Relaxed structures: P63/mmc La(0001) on Pbam Bi2Al4O9(010)

11 cells of La(0001) on 3 of Bi2Al4O9(010), with [14-50] along [101]; the film is strained by +1.5% and −3.7% in the plane and +1.4% along its normal. The learned potential PET-MAD placed the film on the substrate, for up to three pairs of terminations. DFT then relaxed up to 6 Å on each side of the interface, with the rest of the substrate held and the rest of the film rigid, and the same atoms of each slab alone.

The strained slab of P63/mmc La(0001) alone (La44), relaxed in r2SCAN+rVV10:
44
Lattice="5.6766 7.6954 0 -11.3532 7.6954 0 0 0 22.4" pbc="T T F"
La -3.472 3.136 6.868
La 0.146 3.814 6.891
La -6.042 5.907 6.904
La -2.414 6.643 6.89
La 1.164 7.313 6.891
La 4.814 7.988 6.893
La -8.611 8.732 6.878
La -5.024 9.405 6.894
La -1.365 10.094 6.893
La -7.57 12.219 6.914
La -3.994 12.929 6.871
La 2.845 8.713 9.649
La -3.34 10.805 9.649
La 0.784 1.708 9.681
La -5.423 3.802 9.683
La -1.802 4.507 9.662
La 1.816 5.207 9.674
La -7.998 6.616 9.665
La -4.373 7.302 9.677
La -0.752 7.986 9.692
La -6.958 10.089 9.672
La -5.926 13.586 9.696
La -1.134 2.566 12.784
La -3.715 5.364 12.784
La -0.102 6.064 12.784
La 3.51 6.763 12.784
La -9.907 7.463 12.784
La -6.295 8.162 12.784
La -2.682 8.862 12.784
La 0.93 9.562 12.784
La -8.875 10.961 12.784
La -5.263 11.66 12.784
La -1.65 12.36 12.784
La 0.979 1.866 15.579
La -5.214 3.965 15.579
La -1.602 4.665 15.579
La 2.011 5.364 15.579
La -7.794 6.764 15.579
La -4.182 7.463 15.579
La -0.57 8.163 15.579
La 3.043 8.862 15.579
La -6.762 10.261 15.579
La -3.15 10.961 15.579
La -5.73 13.759 15.579
